Relaxed surfaces of Se21Ca2Bi12 (R-3)

Miller indices refer to the conventional cell with roughly a = 10.9 Å, c = 28.6 Å. A slab's termination, or an adsorbate's site, needn't be the most stable one. Unless it was free, the lattice is the bulk crystal's, which may come from another functional.

A (0001) slab (24 Bi, 4 Ca and 42 Se atoms), relaxed in r2SCAN+rVV10:
70
Lattice="10.9363 0 0 -5.4681 9.4711 0 0 0 31.7249" pbc="T T F"
Se 5.468 3.157 7.543
Se 2.352 0.398 7.562
Se 9.415 1.838 7.562
Se 1.614 4.446 7.568
Se -2.424 5.85 7.568
Se 4.637 7.235 7.562
Se 0.811 8.645 7.568
Bi 4.723 0.879 9.07
Bi 0.824 2.267 9.101
Bi 7.814 3.651 9.07
Bi 3.867 4.941 9.07
Bi -3.916 7.624 9.101
Bi 3.093 9.051 9.101
Ca 0 6.314 9.162
Se 0 0 11.049
Se -0.78 4.094 11.005
Se 2.313 6.749 11.005
Se -1.533 8.099 11.005
Se 6.998 1.356 11.09
Se 3.144 2.733 11.09
Se 6.263 5.382 11.09
Bi 2.372 0.428 12.943
Bi 9.38 1.84 12.943
Ca 5.468 3.157 12.88
Bi 4.653 7.203 12.943
Bi 1.604 4.524 12.987
Bi -2.352 5.82 12.987
Bi 0.749 8.598 12.987
Se 4.663 0.852 14.498
Se 0.808 2.236 14.5
Se 7.867 3.612 14.498
Se 3.875 5.007 14.498
Se 0 6.314 14.542
Se -3.936 7.654 14.5
Se 3.128 9.053 14.5
Se 0 0 17.183
Se 7.062 1.307 17.227
Se 3.069 2.702 17.227
Se -0.808 4.078 17.225
Se 6.273 5.462 17.227
Se 2.34 6.732 17.225
Se -1.532 8.131 17.225
Bi 2.352 0.494 18.737
Bi 9.333 1.79 18.737
Bi 4.719 7.187 18.737
Ca 5.468 3.157 18.845
Bi 1.557 4.474 18.782
Bi -2.372 5.886 18.782
Bi 0.815 8.582 18.782
Se 4.673 0.932 20.635
Se 7.793 3.581 20.635
Se 3.939 4.958 20.635
Se 0.78 2.22 20.72
Se 0 6.314 20.676
Se -3.935 7.686 20.72
Se 3.155 9.036 20.72
Ca 0 0 22.563
Bi -0.824 4.047 22.624
Bi 2.375 6.734 22.624
Bi -1.552 8.161 22.624
Bi 7.069 1.373 22.654
Bi 3.123 2.663 22.654
Bi 6.213 5.435 22.654
Se 2.424 0.464 24.157
Se 9.323 1.868 24.157
Se 5.468 3.157 24.182
Se 1.521 4.476 24.163
Se -2.352 5.916 24.163
Se 4.657 7.14 24.157
Se 0.831 8.55 24.163
